Relaxed point defects in Ca14CdZnO16 (P4mm)

Each is one defect in a periodic cell, named by the atoms that it adds and removes. Nearby atoms may have rearranged, and its site needn't be the most stable one. Unless it was free, the lattice is the bulk crystal's, which may come from another functional.

One O vacancy (Ca28Cd2O31Zn2, charge +2), loosely relaxed in r2SCAN:
63
Lattice="0 0 -9.5647 0 9.502 -4.7824 9.502 0 -4.7824" pbc="T T T"
O 9.5 7.081 -16.736
Ca 4.751 7.206 -14.35
O 4.751 9.489 -14.351
Ca 7.206 4.753 -14.343
O 9.489 4.752 -14.35
O 7.093 7.095 -14.348
O 7.082 0.003 -11.954
Ca 2.392 2.394 -11.963
Ca 7.11 2.394 -11.959
O 4.751 2.556 -11.979
Ca 0.013 4.752 -11.958
O 2.521 4.752 -11.972
O 6.984 4.752 -11.975
Ca 9.496 4.752 -11.958
O 4.751 6.942 -11.981
Ca 2.392 7.109 -11.959
Ca 7.111 7.109 -11.957
O 7.08 9.501 -11.954
Zn 4.754 4.757 -11.649
O 0 0.001 -9.564
Ca 2.343 0.012 -9.564
Ca 7.159 0.013 -9.564
Ca 0.011 2.345 -9.563
Ca 9.492 2.345 -9.563
O 2.382 2.382 -9.57
Ca 4.752 2.388 -9.565
O 7.122 2.383 -9.567
Ca 2.389 4.753 -9.562
O 4.752 4.752 -9.562
Ca 7.115 4.753 -9.564
O 2.381 7.123 -9.567
Ca 4.751 7.116 -9.562
O 7.121 7.122 -9.565
Ca 0.011 7.159 -9.564
Ca 9.491 7.16 -9.564
Ca 2.343 9.493 -9.564
Ca 7.159 9.493 -9.564
Zn 4.755 4.751 -7.46
Cd 0 0.002 -7.173
O 2.421 -0.001 -7.175
Ca 4.751 0.003 -7.179
O 0.002 2.423 -7.174
Ca 2.392 2.392 -7.18
Ca 7.109 2.391 -7.177
O 9.5 2.424 -7.174
O 4.75 2.528 -7.154
O 4.751 6.999 -7.156
O 0.001 7.082 -7.172
Ca 2.394 7.113 -7.176
Ca 7.109 7.113 -7.174
O 2.566 4.753 -7.147
O 6.93 4.752 -7.148
O 0 0.001 -4.782
O 4.751 0.015 -4.789
Ca 4.752 2.298 -4.783
O 2.41 2.411 -4.789
O 7.094 2.41 -4.786
O 0.014 4.752 -4.785
Ca 2.298 4.752 -4.778
O 2.409 7.094 -4.785
Cd 0.001 0.001 -2.39
O 2.42 0.004 -2.392
Ca 4.751 0.006 -2.397

One O vacancy (Ca28Cd2O31Zn2, charge +1, atomic moments summing to 0.4 μB), loosely relaxed in r2SCAN:
63
Lattice="0 0 -9.5647 0 9.502 -4.7824 9.502 0 -4.7824" pbc="T T T"
O 9.5 7.093 -16.738
Ca 7.132 4.753 -14.343
O 9.474 4.752 -14.348
Ca 4.752 7.134 -14.348
O 7.106 7.107 -14.346
O 4.751 9.476 -14.347
Ca 4.751 0.004 -11.956
O 7.093 0.003 -11.956
Ca 2.391 2.394 -11.959
Ca 7.111 2.394 -11.956
O 4.751 2.495 -11.957
Ca 0.003 4.752 -11.955
O 2.466 4.752 -11.954
O 7.037 4.752 -11.955
O 4.752 7.002 -11.956
Ca 2.391 7.109 -11.956
Ca 7.112 7.11 -11.955
Zn 4.752 4.753 -11.764
Ca 2.353 0.001 -9.566
Ca 7.149 0.002 -9.567
Ca 0.001 2.354 -9.566
O 2.374 2.375 -9.566
Ca 4.751 2.391 -9.567
O 7.128 2.376 -9.565
Ca 2.391 4.752 -9.566
O 4.752 4.753 -9.57
Ca 7.113 4.753 -9.568
O 2.374 7.129 -9.565
Ca 4.751 7.115 -9.564
O 7.129 7.13 -9.564
Ca 0.001 7.15 -9.566
Zn 4.757 4.753 -7.359
Cd 0 0.001 -7.174
O 2.411 -0.001 -7.175
Ca 4.751 0.003 -7.174
O 7.091 0 -7.174
O 0.002 2.413 -7.176
Ca 2.392 2.392 -7.176
Ca 7.11 2.392 -7.173
O 9.5 2.411 -7.176
O 4.751 2.478 -7.176
Ca 0.002 4.752 -7.173
O 2.506 4.752 -7.174
O 6.996 4.753 -7.175
O 4.751 7.047 -7.176
O 0.002 7.092 -7.173
Ca 2.394 7.113 -7.173
Ca 7.109 7.114 -7.172
O 0 0.001 -4.782
Ca 2.353 0.001 -4.783
O 4.752 0.03 -4.782
Ca 7.149 0.001 -4.783
Ca 0 2.354 -4.783
O 2.396 2.397 -4.785
Ca 4.751 2.372 -4.785
O 7.106 2.398 -4.783
O 0.029 4.752 -4.78
Ca 2.372 4.752 -4.782
Ca 0 7.15 -4.783
O 2.397 7.107 -4.782
Cd 0 0.001 -2.391
O 2.408 0.003 -2.394
O 0 0.001 0

One interstitial O atom (Ca28Cd2O33Zn2, charge -2), loosely relaxed in r2SCAN:
65
Lattice="0 0 -9.5647 0 9.502 -4.7824 9.502 0 -4.7824" pbc="T T T"
O 9.496 9.499 -19.116
O 9.484 7.101 -16.74
Ca 7.154 7.157 -16.735
O 7.1 9.487 -16.74
O 9.353 4.742 -14.389
O 4.74 9.355 -14.387
O 9.477 9.479 -14.356
Ca 6.976 4.731 -14.327
Ca 4.73 6.978 -14.326
O 7.107 7.107 -14.347
Ca 9.488 7.114 -14.343
Ca 7.112 9.488 -14.343
O 4.801 4.803 -13.53
Ca 2.412 2.415 -11.957
Ca 7.061 2.369 -11.959
O 9.456 2.376 -11.958
Ca 9.395 4.727 -11.965
Ca 2.367 7.062 -11.959
Ca 4.725 9.394 -11.963
O 2.374 9.459 -11.958
O 4.744 2.211 -11.914
O 2.211 4.746 -11.912
O 7.096 4.758 -11.854
O 4.757 7.096 -11.855
Ca 7.122 7.123 -11.941
O 9.455 7.14 -11.949
O 7.138 9.456 -11.949
Zn 4.944 4.943 -11.682
Ca 4.756 2.339 -9.598
O 2.377 2.377 -9.573
O 7.142 2.362 -9.587
Ca 7.152 4.735 -9.563
O 9.476 4.746 -9.557
Ca 2.338 4.756 -9.597
O 4.768 4.769 -9.63
O 2.361 7.143 -9.586
Ca 4.735 7.154 -9.563
O 4.744 9.479 -9.555
Ca 2.369 0.004 -9.544
Ca 0.004 2.372 -9.544
O 7.132 7.133 -9.548
Zn 5.014 5.015 -7.465
O 4.87 1.997 -7.404
O 1.998 4.872 -7.404
Cd 0.038 0.039 -7.171
Ca 7.06 2.343 -7.191
O 9.474 2.37 -7.17
Ca 2.612 2.613 -7.152
Ca 9.456 4.72 -7.18
O 7.043 4.781 -7.22
O 4.779 7.044 -7.22
Ca 2.341 7.062 -7.19
O 2.368 9.476 -7.171
Ca 4.719 9.456 -7.179
O 4.097 4.098 -6.198
Ca 2.354 0.014 -4.801
Ca 7.125 0.015 -4.787
Ca 0.013 2.356 -4.8
O 7.112 2.376 -4.788
Ca 4.727 2.516 -4.781
Ca 2.515 4.729 -4.78
Ca 0.015 7.127 -4.787
O 2.375 7.114 -4.788
O 2.327 2.328 -4.739
Cd 0.008 0.01 -2.389

One interstitial O atom (Ca28Cd2O33Zn2, charge -1, atomic moments summing to 0.9 μB), loosely relaxed in r2SCAN:
65
Lattice="0 0 -9.5647 0 9.502 -4.7824 9.502 0 -4.7824" pbc="T T T"
O 9.493 7.098 -16.744
Ca 7.161 7.161 -16.749
O 7.095 9.494 -16.743
Ca 7 4.73 -14.359
O 9.391 4.742 -14.374
Ca 4.731 7.03 -14.351
O 7.106 7.11 -14.363
Ca 9.483 7.117 -14.35
O 4.74 9.401 -14.374
O 9.478 9.481 -14.352
Ca 9.487 2.364 -14.337
Ca 2.359 9.493 -14.337
Ca 7.118 9.491 -14.347
O 4.8 4.839 -13.628
Ca 7.073 2.371 -11.958
O 9.471 2.37 -11.957
Ca 9.421 4.724 -11.972
Ca 2.369 7.069 -11.962
Ca 7.117 7.119 -11.958
O 9.463 7.113 -11.96
Ca 4.72 9.421 -11.969
O 2.367 9.471 -11.957
O 7.109 9.468 -11.957
O 4.741 2.267 -11.911
Ca 2.399 2.405 -11.947
O 2.269 4.741 -11.911
O 7.043 4.752 -11.885
O 4.751 7.054 -11.88
Zn 4.905 4.917 -11.718
O 2.357 2.363 -9.562
Ca 4.739 2.352 -9.579
O 7.123 2.362 -9.578
Ca 9.498 2.352 -9.571
Ca 2.348 4.742 -9.575
Ca 7.156 4.737 -9.581
O 9.485 4.743 -9.565
O 4.763 4.766 -9.585
O 2.358 7.124 -9.579
O 7.129 7.13 -9.565
Ca 4.734 7.155 -9.578
Ca 2.346 9.498 -9.573
O 4.742 9.48 -9.56
O 9.492 9.494 -9.565
Zn 5.031 5.037 -7.523
O 4.778 2.102 -7.325
O 2.111 4.788 -7.309
Cd 0.021 0.023 -7.176
Cd 9.499 0.003 -7.176
Ca 7.049 2.355 -7.192
O 9.467 2.373 -7.172
Ca 9.474 4.724 -7.181
O 7.059 4.781 -7.237
Ca 2.345 7.062 -7.194
O 4.774 7.051 -7.228
O 2.37 9.473 -7.173
Ca 4.721 9.472 -7.176
Ca 2.497 2.495 -7.149
O 4.319 4.225 -6.002
Ca 7.131 0.006 -4.792
O 2.333 2.333 -4.751
Ca 4.727 2.42 -4.753
O 7.101 2.372 -4.793
Ca 2.455 4.723 -4.782
Ca 0.009 7.128 -4.793
O 2.374 7.104 -4.799

One interstitial Ca atom (Ca29Cd2O32Zn2, charge +2), relaxed in r2SCAN:
65
Lattice="0 0 -9.5647 0 9.502 -4.7824 9.502 0 -4.7824" pbc="T T T"
Ca 9.469 4.717 -16.698
Ca 4.716 9.471 -16.698
Ca 7.371 7.372 -16.439
Ca 9.464 2.323 -14.329
Ca 7.081 4.72 -14.295
O 9.472 4.718 -14.334
Ca 4.718 7.083 -14.296
Ca 2.322 9.467 -14.329
O 4.716 9.472 -14.333
O 9.449 9.451 -14.32
O 4.689 4.691 -14.207
O 7.107 7.108 -14.247
Zn 4.664 4.673 -12.155
Ca 7.078 2.33 -11.972
O 7.007 4.71 -11.986
Ca 9.491 4.706 -11.966
O 4.707 7.004 -11.985
Ca 2.326 7.08 -11.973
Ca 4.705 9.493 -11.966
O 7.069 0.032 -11.91
Ca 2.346 2.347 -11.905
O 9.444 2.369 -11.924
O 4.715 2.473 -11.906
O 2.474 4.716 -11.905
O 0.029 7.07 -11.91
Ca 7.067 7.068 -11.921
O 9.45 7.061 -11.889
O 2.368 9.445 -11.923
O 7.06 9.451 -11.888
Cd 9.462 9.463 -11.904
Ca 7.215 4.518 -9.784
Ca 4.517 7.217 -9.782
Ca 7.1 0.011 -9.462
O 2.346 2.348 -9.523
O 7.093 2.312 -9.528
Ca 9.485 2.29 -9.522
Ca 4.711 2.379 -9.546
Ca 2.378 4.713 -9.545
O 9.462 4.7 -9.532
Ca 0.009 7.102 -9.462
O 2.31 7.095 -9.53
Ca 9.467 7.096 -9.529
O 9.448 9.45 -9.519
Ca 2.288 9.488 -9.521
O 4.698 9.464 -9.533
Ca 7.094 9.469 -9.528
O 7.022 7.023 -9.44
O 4.793 4.794 -9.308
Zn 5.944 5.945 -8.228
Cd 0.024 0.026 -7.147
Ca 2.283 2.284 -7.144
O 4.696 2.289 -7.116
Ca 7.092 2.327 -7.131
O 9.459 2.372 -7.144
O 2.288 4.697 -7.116
O 7.05 4.788 -7.144
Ca 2.326 7.093 -7.132
O 4.786 7.051 -7.144
O 2.371 9.46 -7.143
Ca 4.488 4.489 -6.894
O 7.079 2.341 -4.771
O 2.34 7.081 -4.771
O 2.335 2.338 -4.746
Ca 4.701 2.291 -4.692
Ca 2.289 4.704 -4.693

One interstitial Cd atom (Ca28Cd3O32Zn2, charge +2), loosely relaxed in r2SCAN:
65
Lattice="0 0 -9.5647 0 9.502 -4.7824 9.502 0 -4.7824" pbc="T T T"
Ca 9.491 4.721 -16.698
Ca 4.723 9.492 -16.698
Ca 7.349 7.349 -16.528
Ca 9.46 2.33 -14.334
Ca 7.075 4.72 -14.327
O 9.475 4.722 -14.333
Ca 4.719 7.076 -14.329
O 7.108 7.109 -14.278
Ca 2.329 9.461 -14.333
O 4.72 9.475 -14.332
O 9.462 9.463 -14.317
O 4.699 4.7 -14.204
Zn 4.695 4.705 -12.089
Ca 7.08 2.348 -11.961
O 6.979 4.721 -11.991
Ca 9.468 4.71 -11.974
O 4.72 6.979 -11.992
Ca 2.347 7.084 -11.96
Ca 4.71 9.469 -11.972
O 7.082 0.041 -11.913
Ca 2.353 2.354 -11.909
O 9.446 2.369 -11.928
O 4.716 2.461 -11.899
O 2.471 4.719 -11.9
O 0.041 7.081 -11.912
Ca 7.075 7.076 -11.936
O 9.45 7.062 -11.894
O 2.368 9.448 -11.927
O 7.061 9.451 -11.895
Cd 9.466 9.467 -11.911
Ca 7.214 4.586 -9.757
Ca 4.584 7.216 -9.757
Ca 7.107 0.007 -9.481
O 2.345 2.345 -9.522
O 7.1 2.333 -9.528
Ca 9.485 2.304 -9.521
Ca 4.719 2.391 -9.542
Ca 2.388 4.719 -9.542
O 9.476 4.709 -9.541
Ca 0.005 7.109 -9.48
O 2.331 7.1 -9.528
Ca 9.462 7.1 -9.532
Ca 2.303 9.485 -9.521
O 4.707 9.477 -9.542
Ca 7.098 9.465 -9.532
O 9.451 9.452 -9.524
O 4.771 4.773 -9.37
O 6.972 6.974 -9.371
Zn 5.79 5.787 -8.073
Ca 2.263 2.266 -7.154
O 7.128 4.773 -7.157
O 4.771 7.124 -7.158
Cd 0.016 0.017 -7.146
O 4.706 2.244 -7.121
Ca 7.095 2.344 -7.137
O 9.467 2.372 -7.144
O 2.242 4.707 -7.121
Ca 2.342 7.096 -7.137
O 2.371 9.467 -7.143
Cd 4.343 4.345 -6.803
O 2.345 2.346 -4.761
O 7.081 2.333 -4.771
O 2.332 7.081 -4.771
Ca 4.712 2.296 -4.673
Ca 2.294 4.712 -4.675

One interstitial Cd atom (Ca28Cd3O32Zn2, charge +1, atomic moments summing to 0.8 μB), loosely relaxed in r2SCAN:
65
Lattice="0 0 -9.5647 0 9.502 -4.7824 9.502 0 -4.7824" pbc="T T T"
Ca 9.489 4.737 -16.688
Ca 7.254 7.256 -16.695
Ca 4.736 9.489 -16.688
Cd 9.487 9.489 -16.715
O 7.108 7.109 -14.351
Ca 9.458 2.345 -14.33
Ca 7.046 4.735 -14.331
O 9.47 4.732 -14.338
Ca 4.733 7.048 -14.332
Ca 9.496 7.118 -14.305
Ca 2.343 9.458 -14.33
O 4.73 9.471 -14.338
Ca 7.117 9.498 -14.305
O 9.478 9.48 -14.316
O 4.676 4.677 -13.941
O 7.107 4.732 -12.005
Ca 9.447 4.718 -11.974
O 4.73 7.102 -12.004
Ca 7.094 7.094 -11.969
Ca 4.717 9.446 -11.974
O 7.1 0.03 -11.936
Ca 2.347 2.349 -11.887
Ca 7.087 2.368 -11.94
O 9.435 2.351 -11.925
Zn 4.685 4.688 -11.895
O 0.029 7.101 -11.936
Ca 2.366 7.09 -11.939
O 9.487 7.085 -11.934
O 2.35 9.437 -11.925
O 7.084 9.489 -11.933
Cd 9.473 9.475 -11.928
O 4.716 2.384 -11.846
O 2.39 4.718 -11.847
O 4.819 4.82 -9.754
Ca 7.229 4.692 -9.732
Ca 4.69 7.23 -9.731
Ca 9.482 7.128 -9.563
Ca 7.127 9.484 -9.563
O 2.347 2.347 -9.511
Ca 9.473 2.324 -9.516
Ca 4.725 2.401 -9.506
O 7.098 2.361 -9.534
Ca 2.399 4.725 -9.506
O 9.489 4.727 -9.534
O 2.359 7.098 -9.534
O 7.083 7.085 -9.543
Ca 2.322 9.473 -9.516
O 4.725 9.49 -9.535
O 9.478 9.479 -9.545
Zn 5.466 5.466 -7.962
O 7.192 4.835 -7.286
O 4.833 7.192 -7.285
Ca 2.235 2.237 -7.153
Ca 7.069 2.38 -7.156
Ca 2.378 7.071 -7.156
O 4.67 2.171 -7.081
O 9.461 2.378 -7.141
O 2.171 4.672 -7.081
O 2.376 9.463 -7.141
Cd 4.212 4.212 -6.497
O 7.082 2.363 -4.779
O 2.362 7.082 -4.778
O 2.355 2.355 -4.741
Ca 4.732 2.252 -4.589
Ca 2.251 4.732 -4.59

One interstitial Zn atom (Ca28Cd2O32Zn3, charge +2), loosely relaxed in r2SCAN:
65
Lattice="0 0 -9.5647 0 9.502 -4.7824 9.502 0 -4.7824" pbc="T T T"
Ca 7.274 7.269 -16.783
Cd 9.485 9.484 -16.759
Ca 9.473 2.33 -14.39
O 9.475 4.731 -14.366
O 7.097 7.098 -14.376
Ca 2.334 9.471 -14.39
O 4.735 9.471 -14.366
O 9.487 9.483 -14.363
Ca 9.489 7.133 -14.348
Ca 7.138 9.491 -14.348
Ca 7.169 4.72 -14.233
Ca 4.718 7.165 -14.233
O 7.09 0.031 -11.976
Ca 7.091 2.371 -11.976
O 9.434 2.379 -11.981
O 4.726 2.494 -12.021
O 2.504 4.723 -12.02
Ca 9.483 4.722 -11.953
O 0.035 7.088 -11.975
Ca 2.374 7.088 -11.977
O 9.495 7.063 -11.976
O 2.377 9.431 -11.982
Ca 4.722 9.483 -11.951
O 7.064 9.491 -11.976
Cd 9.485 9.484 -11.976
O 6.942 4.739 -11.925
Zn 4.755 4.757 -11.872
O 4.742 6.948 -11.925
Ca 7.113 7.108 -11.944
Ca 4.751 2.269 -9.723
Ca 2.274 4.749 -9.723
Ca 9.459 2.343 -9.566
O 2.37 2.369 -9.57
O 7.093 2.366 -9.572
Ca 7.075 4.737 -9.567
O 9.487 4.732 -9.589
O 2.365 7.091 -9.572
Ca 4.737 7.072 -9.567
O 7.116 7.115 -9.565
Ca 2.348 9.46 -9.566
O 4.736 9.483 -9.588
O 9.484 9.481 -9.591
O 4.679 4.676 -9.516
Zn 4.039 4.036 -7.796
O 4.668 2.334 -7.255
O 2.336 4.667 -7.255
Ca 2.198 2.194 -7.17
Ca 7.096 2.369 -7.197
O 9.476 2.397 -7.196
Ca 9.495 4.741 -7.222
O 7.141 4.8 -7.156
Ca 2.373 7.095 -7.197
O 4.804 7.14 -7.157
O 2.396 9.473 -7.197
Ca 4.741 9.494 -7.221
Zn 5.431 5.43 -6.641
O 4.784 4.78 -4.968
Ca 7.122 0.007 -4.826
O 2.347 2.348 -4.825
Ca 4.722 2.408 -4.818
O 7.095 2.376 -4.818
Ca 2.412 4.722 -4.818
Ca 0.007 7.118 -4.825
O 2.376 7.094 -4.818
Ca 2.364 2.36 -2.443

One interstitial Zn atom (Ca28Cd2O32Zn3, charge +1, atomic moments summing to 0.8 μB), loosely relaxed in r2SCAN:
65
Lattice="0 0 -9.5647 0 9.502 -4.7824 9.502 0 -4.7824" pbc="T T T"
Cd 9.485 9.484 -16.759
Ca 7.247 7.245 -16.748
Ca 9.466 2.331 -14.397
O 9.484 4.734 -14.368
Ca 2.332 9.464 -14.397
O 4.735 9.482 -14.367
O 9.491 9.489 -14.356
O 7.128 7.126 -14.332
Ca 7.138 9.5 -14.341
Ca 7.194 4.736 -14.216
O 4.826 4.824 -14.244
Ca 4.739 7.193 -14.216
O 4.721 2.414 -12.057
O 2.42 4.719 -12.057
O 7.106 0.035 -11.969
Ca 7.082 2.379 -11.978
O 9.427 2.362 -11.987
Ca 9.47 4.717 -11.954
Zn 4.755 4.755 -11.95
O 0.037 7.103 -11.969
Ca 2.381 7.081 -11.978
O 2.364 9.426 -11.987
Ca 4.719 9.467 -11.954
Cd 9.486 9.484 -11.977
O 7.034 4.746 -11.902
O 4.747 7.032 -11.902
Ca 7.114 7.113 -11.93
O 4.642 4.64 -9.751
Ca 4.73 2.268 -9.746
Ca 2.27 4.728 -9.746
O 2.341 2.339 -9.62
O 7.088 2.375 -9.568
Ca 9.462 2.351 -9.576
O 9.481 4.733 -9.588
Ca 0.001 7.136 -9.559
O 2.378 7.086 -9.568
Ca 2.352 9.459 -9.576
O 4.734 9.479 -9.588
O 9.48 9.479 -9.598
Ca 7.042 4.74 -9.548
Ca 4.742 7.041 -9.548
O 7.116 7.114 -9.549
Zn 4.101 4.098 -7.839
O 4.618 2.275 -7.315
O 2.278 4.615 -7.315
O 7.073 0.006 -7.184
Ca 2.218 2.217 -7.205
Ca 7.064 2.399 -7.194
O 9.458 2.389 -7.207
O 0.007 7.071 -7.184
Ca 2.4 7.062 -7.194
O 2.391 9.455 -7.207
Ca 4.748 9.499 -7.22
O 7.192 4.846 -7.078
O 4.848 7.189 -7.079
Zn 5.365 5.362 -6.565
Ca 7.116 0.003 -4.814
O 2.35 2.347 -4.84
Ca 4.725 2.424 -4.839
O 7.089 2.377 -4.821
Ca 2.426 4.722 -4.839
Ca 0.005 7.115 -4.814
O 2.379 7.087 -4.822
Ca 2.358 2.356 -2.458
Ca -0.001 4.745 -2.438

O in place of one Ca atom (Ca27Cd2O33Zn2, charge +2), loosely relaxed in r2SCAN:
64
Lattice="0 0 -9.5647 0 9.502 -4.7824 9.502 0 -4.7824" pbc="T T T"
O 9.489 7.117 -16.742
O 7.159 9.499 -16.739
O 4.747 9.493 -14.52
Ca 9.482 2.36 -14.354
Ca 7.09 4.749 -14.353
O 9.491 4.75 -14.351
O 2.375 7.141 -14.333
Ca 4.733 7.093 -14.273
O 7.093 7.149 -14.328
Ca 9.487 7.14 -14.345
Ca 2.376 9.5 -14.293
Cd 9.443 0.001 -11.951
Ca 7.103 2.434 -11.952
O 9.474 2.382 -11.956
Ca 0.01 4.748 -11.956
O 2.41 4.725 -11.952
O 7.151 4.741 -11.957
Ca 2.389 7.126 -11.951
Ca 7.034 7.05 -11.951
O 9.465 7.176 -11.962
Ca 2.383 2.389 -11.95
O 4.738 2.67 -11.937
O 4.72 6.567 -11.944
O 7.134 9.491 -11.944
Zn 4.639 4.648 -11.768
O 9.469 9.498 -9.655
Ca 7.103 0.002 -9.59
O 2.37 2.358 -9.552
Ca 9.486 2.362 -9.561
O 4.734 4.744 -9.617
Ca 7.095 4.749 -9.552
O 9.499 4.75 -9.566
O 2.373 7.144 -9.57
Ca 4.732 7.105 -9.62
O 7.094 7.148 -9.578
Ca 9.486 7.138 -9.574
O 9.483 0.002 -9.488
Ca 4.733 2.387 -9.477
O 7.096 2.353 -9.546
Ca 2.372 4.749 -9.542
O 5.719 0.055 -7.346
O 2.14 0.001 -7.177
O 9.474 2.331 -7.175
Ca 2.377 2.381 -7.171
Ca 7.041 2.444 -7.174
O 4.714 2.9 -7.185
Ca -0.001 4.753 -7.172
O 2.354 4.772 -7.176
O 7.173 4.755 -7.181
O 4.739 6.881 -7.19
Ca 2.373 7.103 -7.169
Ca 7.118 7.063 -7.171
O 2.467 9.501 -7.167
Ca 4.747 9.473 -7.176
Zn 4.681 4.853 -7.092
O 4.74 4.771 -5.032
Ca 2.397 0.003 -4.837
Ca 7.09 0.002 -4.754
O 2.376 2.364 -4.786
Ca 4.731 2.41 -4.849
O 7.089 2.355 -4.796
Ca 2.387 4.753 -4.786
O 4.763 0.007 -4.605
Cd 0.169 0.001 -2.4

O in place of one Ca atom (Ca27Cd2O33Zn2, charge -2), loosely relaxed in r2SCAN:
64
Lattice="0 0 -9.5647 0 9.502 -4.7824 9.502 0 -4.7824" pbc="T T T"
O 9.487 7.074 -16.769
Ca 9.5 2.352 -14.38
Ca 7.08 4.753 -14.366
O 9.501 4.751 -14.374
O 7.125 7.13 -14.369
O 4.75 9.5 -14.414
Ca 4.752 7.097 -14.293
O 7.093 0.001 -11.953
Cd 9.419 0 -11.99
Ca 7.108 2.393 -11.989
O 9.487 2.43 -11.99
O 4.752 2.547 -11.978
O 2.356 4.732 -11.981
O 7.142 4.733 -11.984
O 4.752 6.669 -12.027
Ca 2.439 7.149 -11.993
Ca 7.065 7.148 -11.991
Ca 4.752 0.008 -11.81
Zn 4.755 4.682 -11.821
O 4.739 9.475 -10.625
O 4.751 4.755 -9.732
Ca 4.752 7.113 -9.689
Ca 7.083 9.501 -9.709
O 2.378 2.372 -9.589
O 7.125 2.371 -9.589
Ca 7.08 4.749 -9.583
Ca 2.424 4.751 -9.584
Ca 0.003 7.149 -9.597
O 2.396 7.143 -9.608
O 7.108 7.143 -9.607
Ca 9.501 7.15 -9.596
Ca 2.396 0 -9.509
Ca 7.105 -0.001 -9.51
Ca 4.751 2.404 -9.508
O 2.144 0.001 -7.232
O 7.357 0.002 -7.23
Ca 2.434 2.354 -7.211
Ca 7.07 2.356 -7.212
O 4.752 2.83 -7.24
Ca -0.001 4.752 -7.199
O 2.354 4.767 -7.199
O 7.143 4.77 -7.201
O 4.752 6.955 -7.204
O 0.013 7.072 -7.204
Ca 2.397 7.106 -7.207
Ca 7.108 7.111 -7.205
Zn 4.759 4.82 -7.045
O 4.752 4.745 -4.955
Ca 2.424 0.001 -4.921
Ca 4.751 2.394 -4.912
O 0.031 0 -4.818
O 9.471 0 -4.817
Ca 0.004 2.353 -4.814
O 2.397 2.359 -4.826
O 7.106 2.358 -4.828
O 0 4.751 -4.809
Ca 2.424 4.753 -4.802
O 2.378 7.13 -4.807
O 4.756 0.005 -4.361
Cd 0.084 -0.001 -2.428
O 2.407 0 -2.396
O 0.015 2.431 -2.425
Ca 2.395 2.394 -2.425
Ca 0.001 4.753 -2.417

O in place of one Ca atom (Ca27Cd2O33Zn2, charge -4), loosely relaxed in r2SCAN:
64
Lattice="0 0 -9.5647 0 9.502 -4.7824 9.502 0 -4.7824" pbc="T T T"
O 9.439 7.117 -16.754
Ca 7.119 7.149 -16.734
Cd 9.444 9.475 -16.72
Ca 4.753 7.073 -14.499
O 7.14 2.381 -14.353
Ca 7.155 4.752 -14.366
O 7.138 7.093 -14.385
Ca 9.492 7.198 -14.365
Ca 6.778 9.442 -14.085
O 4.881 8.184 -12.692
Zn 4.782 4.455 -12.241
O 4.751 2.546 -12.071
O 7.115 0.021 -11.983
O 9.484 2.455 -11.953
O 2.327 4.696 -12.035
O 7.165 4.683 -12.032
Ca 0.024 4.82 -11.975
Ca 9.484 4.804 -11.974
Ca 6.7 7.167 -11.959
Ca 2.924 7.259 -11.983
Ca 7.141 2.356 -11.94
O 4.745 6.006 -11.288
O 4.687 0.379 -9.948
O 0.04 0.031 -9.553
O 9.482 0.026 -9.559
Ca 9.448 2.346 -9.559
Ca 0.031 2.368 -9.564
O 2.373 2.449 -9.567
O 0.043 4.783 -9.583
Ca 6.98 4.824 -9.609
O 9.455 4.779 -9.581
Ca 2.528 4.851 -9.644
O 2.386 7.189 -9.555
O 7.093 2.428 -9.548
Ca 4.733 2.511 -9.489
O 7.132 7.171 -9.549
Ca 2.544 0.008 -9.438
Ca 4.76 7.134 -9.426
O 4.749 4.786 -8.951
O 2.175 0.065 -7.157
Ca 2.393 2.386 -7.184
Ca 7.113 2.385 -7.173
O 0.046 7.104 -7.181
Ca 2.386 7.135 -7.177
O 4.751 7.286 -7.162
Cd 0.062 9.477 -7.176
O 7.367 0.079 -7.114
O 4.752 2.557 -7.133
O 2.328 4.772 -7.137
O 7.157 4.767 -7.142
Zn 4.762 4.571 -7.045
Ca 2.391 0.018 -4.87
Ca 7.107 0.01 -4.858
Ca 4.75 2.299 -4.904
O 4.753 4.724 -4.902
O 2.356 2.387 -4.799
Ca 2.349 4.759 -4.793
O 2.392 7.122 -4.8
Ca 0.013 7.189 -4.785
O 4.745 0.025 -4.711
Ca 4.747 0.087 -2.488
O 2.364 0.026 -2.422
Ca 2.356 2.384 -2.398
O 0.013 2.471 -2.392

O in place of one Ca atom (Ca27Cd2O33Zn2, charge -1, atomic moments summing to 0.9 μB), loosely relaxed in r2SCAN:
64
Lattice="0 0 -9.5647 0 9.502 -4.7824 9.502 0 -4.7824" pbc="T T T"
O 9.488 7.088 -16.767
Ca 7.082 4.755 -14.365
O 9.5 4.751 -14.373
O 7.124 7.137 -14.366
O 4.75 9.501 -14.436
Ca 4.75 7.096 -14.295
Ca 2.409 9.501 -14.296
O 7.109 0.002 -11.971
Cd 9.409 -0.001 -11.984
Ca 7.109 2.405 -11.986
O 9.491 2.414 -11.987
O 4.753 2.55 -11.984
O 2.356 4.731 -11.981
O 7.142 4.734 -11.983
O 4.749 6.654 -12.02
Ca 2.434 7.122 -11.987
Ca 7.066 7.123 -11.987
Ca 4.757 0.007 -11.832
Zn 4.757 4.671 -11.826
O 4.749 9.483 -10.666
O 4.75 4.749 -9.738
Ca 4.75 7.094 -9.686
Ca 2.399 9.499 -9.681
Ca 0.004 2.371 -9.594
O 2.379 2.364 -9.587
O 7.125 2.366 -9.582
Ca 2.419 4.747 -9.583
Ca 7.081 4.749 -9.583
O 9.501 4.751 -9.59
Ca -0.001 7.132 -9.595
O 2.393 7.146 -9.606
O 7.109 7.15 -9.606
Ca 7.094 0 -9.519
Ca 4.751 2.406 -9.51
O 2.123 0 -7.209
O 7.381 0.002 -7.21
Ca 2.432 2.38 -7.208
Ca 7.071 2.381 -7.204
O 4.753 2.847 -7.234
Ca -0.001 4.752 -7.197
O 2.354 4.767 -7.198
O 7.143 4.77 -7.201
O 4.751 6.952 -7.212
O 0.009 7.09 -7.201
Ca 2.396 7.097 -7.205
Ca 7.107 7.099 -7.206
Cd 0.094 9.501 -7.203
O 2.388 9.501 -7.201
Zn 4.76 4.833 -7.051
O 4.751 4.752 -4.96
Ca 7.109 0.002 -4.896
Ca 4.754 2.413 -4.905
O 0.012 0 -4.81
O 9.489 0 -4.812
Ca 0.001 2.37 -4.812
O 2.396 2.353 -4.827
O 7.111 2.355 -4.824
Ca 2.42 4.753 -4.801
Ca 0.002 7.132 -4.811
O 2.378 7.136 -4.802
O 4.752 0.004 -4.413
O 0.011 2.411 -2.422
Ca 2.396 2.404 -2.426
Ca 0.001 4.751 -2.415
